Relaxed structures from a DFT study of an O vacancy near the interface of amorphous La2O3 on amorphous HfO2

They can include metastable forms and reference structures, such as a clean host or a free molecule. Learned potentials proposed many of the starting structures, and made any amorphous part.

A periodic cell (Hf80La72O267), relaxed in HSE06:
419
Lattice="11 11 0 -11 11 0 0 0 24.8596" pbc="T T T"
La 1.953 9.191 0.092
La -9 9.221 0.166
La 1.268 15.808 0.233
La 1.205 4.707 0.277
O 4.383 6.17 0.278
Hf -1.331 7.131 0.332
O 4.525 17.166 0.28
O -2.704 13.244 0.387
O 8.283 13.221 0.362
Hf -1.331 18.196 0.363
O -10.239 10.935 0.838
O 0.591 7.369 0.858
La 7.6 10.531 0.929
La -3.38 10.613 0.926
O 0.696 10.838 0.893
O 0.486 18.639 0.933
La -6.588 12.942 1.095
La 4.502 12.942 1.116
O -2.125 8.563 1.419
La -3.402 15.473 1.367
O 0.316 3.066 1.483
La -3.456 4.388 1.454
O -5.07 8.671 1.531
O 0.427 13.954 1.466
O -2.297 19.504 1.454
O 5.833 8.589 1.571
O -1.452 16.624 1.643
O -1.525 5.66 1.71
O -8.061 8.521 2.091
O 2.843 8.617 2.067
O 6.069 11.547 2.341
O -4.882 11.667 2.375
O -7.258 14.738 2.369
O 1.812 16.477 2.382
O 4.666 14.634 2.616
La 4.067 16.955 2.695
La 4.058 5.896 2.8
O -4.623 16.684 2.917
La 0.778 0.781 2.953
O -4.54 5.878 3.009
O -7.711 11.797 3.04
La 0.808 11.764 2.983
O 3.284 11.874 3.102
La -6.431 9.764 3.227
La 4.563 9.759 3.215
La 0.811 7.942 3.302
La -3.252 7.777 3.369
O 9.49 11.306 3.419
La 0.014 15.274 3.44
La -3.323 18.632 3.449
O -2.86 3.553 3.548
O -1.53 11.209 3.455
La 0.914 18.801 3.486
La -0.338 4.249 3.661
O 1.551 5.859 3.717
La 7.596 12.336 4.037
La -3.338 12.416 4.066
O -9.912 9.976 4.382
O -1.269 19.023 4.433
O 1.057 2.557 4.512
O -1.265 7.872 4.496
O 6.501 9.256 4.528
O 1.103 9.994 4.465
La -7.482 13.653 4.524
O -4.593 9.149 4.563
O 1.107 13.578 4.571
La 3.593 13.704 4.573
La -4.515 4.633 5.015
O 4.163 4.916 4.994
O -7.387 8.201 5.037
O 4.084 16.066 4.969
O 0.615 16.85 4.956
O 3.779 8.244 5.073
O -5.173 13.328 5.333
O 5.83 13.4 5.49
La -1.114 10.023 5.682
La 9.915 10.098 5.673
O -0.79 4.372 5.867
O -3.691 6.538 5.939
La -4.721 15.617 5.857
O -3.608 17.644 5.859
O -2.689 11.717 6.14
La -8.445 10.094 6.233
La 2.675 10.193 6.24
O 8.426 11.849 6.18
La 2.579 6.3 6.306
La -1.247 17.644 6.436
O 0.719 7.654 6.515
La 2.526 17.278 6.451
O 0.806 19.032 6.514
La -1.385 6.513 6.617
La -5.422 8.106 6.56
La 5.671 8.202 6.572
O 2.938 12.763 6.75
O -8.1 13.013 6.755
La 0.607 2.574 6.895
La 0.752 13.306 6.981
O -6.01 10.355 7.114
O 5.047 10.38 7.155
O 0.605 10.811 7.173
O -10.433 10.904 7.165
La -4.526 12.136 7.405
La 6.572 12.138 7.445
O 4.516 5.754 7.721
O -1.808 8.788 7.67
O 1.672 15.374 7.693
O -1.802 19.72 7.665
O 1.747 4.553 7.755
O 3.117 8.506 7.934
O -7.816 8.438 7.973
O -4.528 14.475 8.004
O 4.388 16.622 7.96
La -7.148 14.422 8.371
La 3.963 14.369 8.398
La 0.628 8.763 8.572
O -1.302 16.732 8.643
La 0.602 19.848 8.618
O 6.467 14.097 8.686
O -1.384 5.963 8.904
O -5.054 8.088 9.101
O 5.916 8.088 9.115
O 0.51 2.318 9.309
O 0.539 13.218 9.336
La -6.637 9.914 9.393
La 4.35 9.927 9.422
O 7.422 11.143 9.508
O -3.574 11.232 9.5
La -2.94 8.945 9.646
O -6.531 12.312 9.57
La -3.19 15.777 9.564
La -3.288 4.83 9.666
La 8.041 8.951 9.694
O 4.356 12.253 9.671
La 3.95 6.64 9.844
La 0.526 4.858 9.925
La 0.567 15.778 9.867
La 3.921 17.617 9.943
O 1.682 7.04 10.037
O 2.08 10.245 10.015
O -8.9 10.271 9.99
O 1.631 18.018 10.003
La -1.301 11.967 10.236
La 9.677 12.039 10.184
O 2.839 3.929 10.419
O -0.765 9.608 10.389
O 2.876 14.969 10.392
O -0.797 20.685 10.387
O -1.747 3.469 10.592
O -1.73 14.413 10.571
La -8.902 12.377 10.747
La 2.124 12.328 10.831
O -5.065 15.049 11.09
La 6.096 12.865 11.206
O 5.845 15.148 11.231
La -4.906 12.757 11.305
O 3.909 8.534 11.514
O -7.111 8.582 11.558
O -3.156 16.964 11.695
O -3.146 5.948 11.788
La 1.325 8.801 11.769
La 1.323 19.82 11.778
O -2.674 12.215 12.136
O 8.309 12.228 12.089
O 0.061 1.337 12.199
O 4.43 5.883 12.245
O 0.052 12.321 12.24
O 7.65 9.542 12.314
O -3.343 9.566 12.33
O 0.906 4.661 12.429
O -0.224 7.126 12.392
O -7.17 12.658 12.376
O 3.865 12.702 12.405
O 0.917 15.662 12.421
O 4.4 16.932 12.354
O -0.229 18.144 12.385
La 3.128 3.938 12.761
La 3.156 14.957 12.761
Hf -4.637 16.14 12.767
La -1.393 3.259 12.898
Hf -4.64 5.183 12.886
La -1.367 14.237 12.908
La -2.336 7.7 13.112
La -2.344 18.681 13.12
O -8.984 10.724 13.204
O 2.049 10.758 13.164
Hf -6.775 7.719 13.328
Hf 4.242 7.67 13.28
O -3.792 14.337 13.356
O 7.214 14.346 13.385
O 6.226 7.168 13.647
O 2.241 7.447 13.552
Hf -2.963 10.997 13.634
Hf 8.013 11.008 13.581
O -4.987 11.788 13.601
O 6.022 11.784 13.586
O 2.219 18.491 13.572
O -4.777 7.23 13.692
Hf 0.725 6.163 13.823
Hf 0.728 17.168 13.81
Hf -7.154 11.389 14.011
Hf 3.889 11.384 13.998
Hf 0.377 0.567 14.115
O -1.135 9.886 14.131
O 9.84 9.887 14.118
Hf 0.417 11.563 14.148
O 4.383 9.421 14.369
O -6.61 9.46 14.423
O -5.799 15.39 14.443
O -1.451 1.502 14.521
O 5.2 15.384 14.498
O 1.297 2.27 14.611
O -1.422 12.502 14.553
O 1.313 13.281 14.618
O -0.43 4.572 14.73
O -0.414 15.579 14.731
O -3.088 16.863 14.848
O 2.369 5.012 14.874
O -3.122 5.857 14.851
Hf -4.722 13.481 14.95
O 2.377 16.037 14.884
O -0.701 7.251 15.043
Hf 6.283 13.473 14.954
O -0.687 18.253 15.039
O -6.817 13.007 15.078
O 4.194 12.989 15.093
O 4.442 7.046 15.441
O 7.639 8.939 15.447
O -3.354 8.983 15.447
O -6.555 7.074 15.484
Hf 6.529 7.107 15.731
O -3.524 11.782 15.667
O 7.468 11.765 15.662
Hf -4.456 7.146 15.762
O -8.296 10.883 15.907
O 2.687 10.855 15.868
Hf 1.107 3.697 15.961
Hf 1.123 14.71 15.964
O -2.944 3.305 16.064
Hf 4.11 4.878 16.104
Hf -1.61 5.485 16.15
Hf -1.289 8.956 16.074
O -2.953 14.311 16.065
Hf 4.108 15.911 16.131
Hf -1.289 19.949 16.067
O -0.027 11.014 16.196
O 10.968 11.016 16.18
Hf -1.593 16.485 16.16
Hf -7.063 9.114 16.416
Hf 3.929 9.091 16.368
O 5.096 10.985 16.44
O -5.892 11.028 16.487
Hf 9.259 12.442 16.649
Hf -1.73 12.46 16.676
O 2.889 3.424 16.863
O 0.396 5.657 16.884
O -5.561 14.047 16.861
O 5.456 14.025 16.878
O 2.907 14.438 16.869
O 0.409 16.667 16.9
Hf 6.814 10.238 17.011
Hf -4.179 10.275 17.041
O -2.314 7.225 17.061
O -2.276 18.216 17.078
O -0.32 2.881 17.163
O -5.078 5.591 17.216
O 2.22 8.375 17.18
O 5.725 8.438 17.189
O -5.253 8.472 17.214
Hf -7.239 12.533 17.174
Hf 3.773 12.527 17.165
O -0.316 13.91 17.161
O -5.076 16.58 17.181
O 2.217 19.386 17.191
O 8.808 10.446 17.428
O -2.181 10.452 17.432
O 3.344 6.035 17.614
Hf -9.563 10.355 17.56
Hf 1.448 10.351 17.551
O -0.157 8.959 17.747
O 3.346 17.057 17.654
O -0.163 19.966 17.742
Hf -3.895 14.672 17.859
Hf 7.115 14.665 17.86
O -2.256 4.912 18.034
O 1.851 12.385 18.02
O -2.255 15.898 18.039
O -9.154 12.375 18.053
O 3.484 10.331 18.24
O -3.114 12.826 18.206
O 7.923 12.831 18.209
Hf 1.433 6.594 18.293
O -7.519 10.321 18.262
Hf 1.43 17.605 18.316
O 1.422 4.513 18.999
Hf -6.164 6.255 18.987
Hf 4.829 6.263 18.952
O -4.755 10.317 18.991
O 6.233 10.3 18.96
O 1.423 15.523 19.019
O -0.894 12.069 19.107
O -6.379 12.691 19.138
O 4.622 12.685 19.131
O -0.876 1.043 19.161
Hf 0.567 2.632 19.164
Hf -2.111 6.545 19.185
O -2.529 8.524 19.24
O 8.476 8.511 19.246
Hf 0.584 13.636 19.163
Hf -2.116 17.532 19.191
Hf -1.149 10.029 19.328
Hf 9.852 10.009 19.341
O -0.141 6.961 19.633
O -10.067 10.288 19.578
O 0.926 10.339 19.566
O -4.16 17.531 19.607
O -4.149 6.524 19.669
O -0.147 17.973 19.652
O 4.462 4.565 19.824
O 4.439 15.558 19.843
Hf -6.535 10.793 19.943
Hf 4.468 10.792 19.93
O -3.963 14.429 19.865
O 7.024 14.416 19.857
O 2.725 6.642 20.063
O 4.782 7.943 20.082
O -6.217 7.953 20.089
O 2.723 17.645 20.107
Hf -4.315 8.638 20.174
Hf 6.681 8.632 20.151
O -1.066 3.314 20.296
Hf 8.442 12.857 20.349
O -1.043 14.304 20.316
Hf -2.553 12.873 20.354
O 1.719 2.628 20.837
Hf 2.436 4.682 20.811
O -2.498 10.778 20.801
O 8.461 10.753 20.786
O 1.742 13.614 20.824
Hf 5.258 13.846 20.787
Hf -5.731 13.85 20.785
Hf 2.426 15.681 20.837
O 3.156 9.652 21.131
O -0.644 9.126 21.234
O -7.847 9.653 21.16
O -1.92 5.887 21.27
O -1.939 16.87 21.289
O -0.663 20.14 21.268
O -5.266 9.97 21.405
O 5.737 9.968 21.398
O 0.652 5.228 21.498
Hf -9.772 9.956 21.494
Hf 1.236 9.958 21.47
O 0.645 16.236 21.513
O -6.871 12.067 21.649
O 4.129 12.064 21.647
O -4.29 12.69 21.65
O 6.712 12.691 21.643
Hf 3.612 7.655 21.837
O -3.404 7.977 21.816
O 7.552 7.952 21.805
Hf -0.176 7.04 21.929
Hf -7.392 7.662 21.857
Hf -0.196 18.051 21.946
O -7.262 14.512 22.013
O 3.73 14.507 22.039
Hf -0.882 4.051 22.248
Hf -0.882 15.06 22.268
O -4.869 15.247 22.304
O 6.115 15.269 22.255
O -1.888 2.196 22.399
O 1.549 8.13 22.412
O -1.914 13.227 22.408
Hf -3.639 5.959 22.457
Hf 8.543 9.588 22.548
Hf -3.645 16.959 22.51
O 1.534 19.139 22.453
O 2.994 5.847 22.566
Hf -2.395 9.598 22.557
O 2.992 16.854 22.618
O -5.611 6.715 22.668
O 5.374 6.69 22.687
O 1.11 11.439 22.698
O -9.897 11.468 22.684
Hf -8.507 13.025 22.813
Hf 2.496 13.021 22.837
Hf -5.976 10.741 23.125
Hf 5.002 10.725 23.123
O 0.668 14.122 23.316
O 0.65 3.149 23.357
O -2.607 4.404 23.363
O -1.233 8.138 23.383
O -2.593 15.417 23.436
O -1.341 19.095 23.368
Hf -3.723 13.588 23.494
Hf 7.281 13.574 23.482
Hf 4.507 4.78 23.599
O -0.401 5.764 23.647
O 4.099 8.832 23.635
Hf 4.542 15.778 23.589
O -6.863 8.847 23.653
O -0.391 16.809 23.657
O 6.686 9.438 23.839
O -4.267 9.482 23.82
O -1.924 10.804 23.974
O 9.068 10.752 23.981
O -7.599 11.604 24.121
O 3.383 11.587 24.117
O -4.919 12.008 24.232
O 6.076 11.982 24.218
O 3.088 3.398 24.367
O -3.543 6.652 24.406
O 3.134 14.416 24.424
O -3.626 17.602 24.466
La -0.529 1.468 24.563
Hf -5.261 7.794 24.619
La -0.488 12.48 24.59
Hf 5.66 7.754 24.651
O 5.903 14.64 24.702
O -5.125 14.666 24.767
